Relaxed crystal structures

Ta7Sb2Se (Pmm2), relaxed in r2SCAN:
{"group": "Pmm2", "cell": {"a": 4.816, "b": 4.811, "c": 16.77}, "sites": [["Se", "1a", 0, 0, 0], ["Se", "1d", 0.5, 0.5, 0.0005], ["Ta", "1b", 0, 0.5, 0.07], ["Ta", "1c", 0.5, 0, 0.0723], ["Ta", "1a", 0, 0, 0.1673], ["Ta", "1d", 0.5, 0.5, 0.1673], ["Sb", "1b", 0, 0.5, 0.2669], ["Ta", "1c", 0.5, 0, 0.2631], ["Ta", "1a", 0, 0, 0.3641], ["Ta", "1d", 0.5, 0.5, 0.3667], ["Ta", "1b", 0, 0.5, 0.4533], ["Ta", "1c", 0.5, 0, 0.453], ["Sb", "1a", 0, 0, 0.5525], ["Ta", "1d", 0.5, 0.5, 0.5527], ["Ta", "1b", 0, 0.5, 0.6516], ["Ta", "1c", 0.5, 0, 0.6515], ["Ta", "1a", 0, 0, 0.7407], ["Ta", "1d", 0.5, 0.5, 0.7405], ["Sb", "1b", 0, 0.5, 0.8335], ["Sb", "1c", 0.5, 0, 0.8332]]}

Ta8SbSe (P4mm), relaxed in r2SCAN:
{"group": "P4mm", "cell": {"a": 3.381, "c": 16.888}, "sites": [["Se", "1a", 0, 0, 0], ["Ta", "1b", 0.5, 0.5, 0.0711], ["Ta", "1a", 0, 0, 0.168], ["Ta", "1b", 0.5, 0.5, 0.2616], ["Ta", "1a", 0, 0, 0.3585], ["Ta", "1b", 0.5, 0.5, 0.4517], ["Ta", "1a", 0, 0, 0.5468], ["Ta", "1b", 0.5, 0.5, 0.6422], ["Ta", "1a", 0, 0, 0.7327], ["Sb", "1b", 0.5, 0.5, 0.8249]]}

Ta8SbS (P4mm), relaxed in r2SCAN:
{"group": "P4mm", "cell": {"a": 3.366, "c": 16.196}, "sites": [["S", "1a", 0, 0, 0], ["Ta", "1b", 0.5, 0.5, 0.0521], ["Ta", "1a", 0, 0, 0.1606], ["Ta", "1b", 0.5, 0.5, 0.258], ["Ta", "1a", 0, 0, 0.3592], ["Ta", "1b", 0.5, 0.5, 0.4577], ["Ta", "1a", 0, 0, 0.5588], ["Ta", "1b", 0.5, 0.5, 0.6573], ["Ta", "1a", 0, 0, 0.7531], ["Sb", "1b", 0.5, 0.5, 0.8499]]}

Ta4SbS (Pmma), relaxed in r2SCAN:
{"group": "Pmma", "cell": {"a": 4.766, "b": 4.743, "c": 10.926}, "sites": [["Sb", "2e", 0.25, 0, 0.1313], ["S", "2f", 0.25, 0.5, 0.8039], ["Ta", "2e", 0.25, 0, 0.7226], ["Ta", "2f", 0.25, 0.5, 0.2765], ["Ta", "2e", 0.25, 0, 0.4255], ["Ta", "2f", 0.25, 0.5, 0.5672]]}

Ta4SbS (P4mm), relaxed in r2SCAN:
{"group": "P4mm", "cell": {"a": 3.394, "c": 9.624}, "sites": [["S", "1a", 0, 0, 0], ["Ta", "1b", 0.5, 0.5, 0.0824], ["Ta", "1a", 0, 0, 0.2663], ["Ta", "1b", 0.5, 0.5, 0.4258], ["Ta", "1a", 0, 0, 0.5887], ["Sb", "1b", 0.5, 0.5, 0.7494]]}

HfNbSi2SbSe (P4/nmm), relaxed in r2SCAN:
{"group": "P4/nmm", "origin": 2, "cell": {"a": 3.631, "c": 16.574}, "sites": [["Hf", "2c", 0.25, 0.25, 0.1231], ["Se", "2c", 0.25, 0.25, 0.9382], ["Si", "4f", 0.75, 0.25, 0.2501], ["Nb", "2c", 0.25, 0.25, 0.6303], ["Sb", "2c", 0.25, 0.25, 0.4422]]}

HfNbSi2SbS (P4/nmm), relaxed in r2SCAN:
{"group": "P4/nmm", "origin": 2, "cell": {"a": 3.592, "c": 16.26}, "sites": [["Hf", "2c", 0.25, 0.25, 0.1123], ["S", "2c", 0.25, 0.25, 0.9411], ["Si", "4f", 0.75, 0.25, 0.2434], ["Nb", "2c", 0.25, 0.25, 0.6342], ["Sb", "2c", 0.25, 0.25, 0.4409]]}

ZrNbSi2SbSe (P4/nmm), relaxed in r2SCAN:
{"group": "P4/nmm", "origin": 2, "cell": {"a": 3.641, "c": 16.704}, "sites": [["Zr", "2c", 0.25, 0.25, 0.1242], ["Se", "2c", 0.25, 0.25, 0.9369], ["Si", "4f", 0.75, 0.25, 0.2524], ["Nb", "2c", 0.25, 0.25, 0.629], ["Sb", "2c", 0.25, 0.25, 0.4427]]}

Hf2Si2SbSe (P4/nmm), relaxed in r2SCAN:
{"group": "P4/nmm", "origin": 2, "cell": {"a": 3.673, "c": 16.847}, "sites": [["Hf", "2c", 0.25, 0.25, 0.1179], ["Se", "2c", 0.25, 0.25, 0.9404], ["Si", "4f", 0.75, 0.25, 0.2447], ["Hf", "2c", 0.25, 0.25, 0.6325], ["Sb", "2c", 0.25, 0.25, 0.4438]]}

Zr2Nb2Si4Sb2SeS (P4mm), relaxed in r2SCAN:
{"group": "P4mm", "cell": {"a": 3.623, "c": 16.544}, "sites": [["S", "1b", 0.5, 0.5, 0], ["Zr", "1a", 0, 0, 0.0535], ["Si", "2c", 0.5, 0, 0.1838], ["Nb", "1b", 0.5, 0.5, 0.3038], ["Sb", "1a", 0, 0, 0.3768], ["Sb", "1b", 0.5, 0.5, 0.4925], ["Nb", "1a", 0, 0, 0.5655], ["Si", "2c", 0.5, 0, 0.6855], ["Zr", "1b", 0.5, 0.5, 0.8153], ["Se", "1a", 0, 0, 0.8758]]}

Hf2Nb2Si4Sb2TeS (P4mm), relaxed in r2SCAN:
{"group": "P4mm", "cell": {"a": 3.614, "c": 17.287}, "sites": [["S", "1b", 0.5, 0.5, 0], ["Hf", "1a", 0, 0, 0.0497], ["Si", "2c", 0.5, 0, 0.1725], ["Nb", "1b", 0.5, 0.5, 0.2874], ["Sb", "1a", 0, 0, 0.3575], ["Sb", "1b", 0.5, 0.5, 0.4684], ["Nb", "1a", 0, 0, 0.5383], ["Si", "2c", 0.5, 0, 0.6534], ["Hf", "1b", 0.5, 0.5, 0.7735], ["Te", "1a", 0, 0, 0.8546]]}

Zr4Nb4Si8Sb4Se3S (P4mm), relaxed in r2SCAN:
{"group": "P4mm", "cell": {"a": 5.136, "c": 16.635}, "sites": [["Se", "1a", 0, 0, 0], ["S", "1b", 0.5, 0.5, 0.0059], ["Zr", "2c", 0.5, 0, 0.0599], ["Si", "4d", 0.2501, 0.2501, 0.189], ["Nb", "1a", 0, 0, 0.3082], ["Nb", "1b", 0.5, 0.5, 0.3083], ["Sb", "2c", 0.5, 0, 0.3806], ["Sb", "1a", 0, 0, 0.4956], ["Sb", "1b", 0.5, 0.5, 0.4956], ["Nb", "2c", 0.5, 0, 0.5679], ["Si", "4d", 0.2503, 0.2503, 0.6871], ["Zr", "1a", 0, 0, 0.8153], ["Zr", "1b", 0.5, 0.5, 0.8165], ["Se", "2c", 0.5, 0, 0.8771]]}

Zr4Nb4Si8Sb4Se3S (P4mm), relaxed in PBEsol:
{"group": "P4mm", "cell": {"a": 5.095, "c": 16.426}, "sites": [["Se", "1a", 0, 0, 0], ["S", "1b", 0.5, 0.5, 0.0053], ["Zr", "2c", 0.5, 0, 0.0599], ["Si", "4d", 0.2501, 0.2501, 0.1899], ["Nb", "1a", 0, 0, 0.31], ["Nb", "1b", 0.5, 0.5, 0.3101], ["Sb", "2c", 0.5, 0, 0.3826], ["Sb", "1a", 0, 0, 0.4983], ["Sb", "1b", 0.5, 0.5, 0.4983], ["Nb", "2c", 0.5, 0, 0.5709], ["Si", "4d", 0.2503, 0.2503, 0.691], ["Zr", "1a", 0, 0, 0.8199], ["Zr", "1b", 0.5, 0.5, 0.8217], ["Se", "2c", 0.5, 0, 0.8815]]}

Zr4Nb4Si8Sb4Se3S (P4mm), relaxed in r2SCAN:
{"group": "P4mm", "cell": {"a": 3.63, "c": 33.313}, "sites": [["S", "1b", 0.5, 0.5, -0.0013], ["Zr", "1a", 0, 0, 0.0252], ["Si", "2c", 0.5, 0, 0.0904], ["Zr", "1b", 0.5, 0.5, 0.155], ["Se", "1a", 0, 0, 0.186], ["Se", "1b", 0.5, 0.5, 0.2515], ["Zr", "1a", 0, 0, 0.2826], ["Si", "2c", 0.5, 0, 0.3468], ["Nb", "1b", 0.5, 0.5, 0.4063], ["Sb", "1a", 0, 0, 0.4424], ["Sb", "1b", 0.5, 0.5, 0.4998], ["Nb", "1a", 0, 0, 0.5358], ["Si", "2c", 0.5, 0, 0.5949], ["Nb", "1b", 0.5, 0.5, 0.6539], ["Sb", "1a", 0, 0, 0.6899], ["Sb", "1b", 0.5, 0.5, 0.7472], ["Nb", "1a", 0, 0, 0.7833], ["Si", "2c", 0.5, 0, 0.8428], ["Zr", "1b", 0.5, 0.5, 0.9072], ["Se", "1a", 0, 0, 0.9371]]}

Zr4Nb4Si8Sb4Se3S (P4mm), relaxed in r2SCAN:
{"group": "P4mm", "cell": {"a": 3.598, "c": 34.667}, "sites": [["S", "1b", 0.5, 0.5, 0.0025], ["Zr", "1a", 0, 0, 0.0278], ["Si", "2c", 0.5, 0, 0.0909], ["Zr", "1b", 0.5, 0.5, 0.1533], ["Se", "1a", 0, 0, 0.1839], ["Se", "1b", 0.5, 0.5, 0.2503], ["Zr", "1a", 0, 0, 0.2809], ["Si", "2c", 0.5, 0, 0.3433], ["Zr", "1b", 0.5, 0.5, 0.4058], ["Se", "1a", 0, 0, 0.4362], ["Sb", "1b", 0.5, 0.5, 0.5055], ["Nb", "1a", 0, 0, 0.5428], ["Si", "2c", 0.5, 0, 0.5993], ["Nb", "1b", 0.5, 0.5, 0.6565], ["Sb", "1a", 0, 0, 0.6915], ["Sb", "1b", 0.5, 0.5, 0.7469], ["Nb", "1a", 0, 0, 0.7819], ["Si", "2c", 0.5, 0, 0.8391], ["Nb", "1b", 0.5, 0.5, 0.8956], ["Sb", "1a", 0, 0, 0.9334]]}
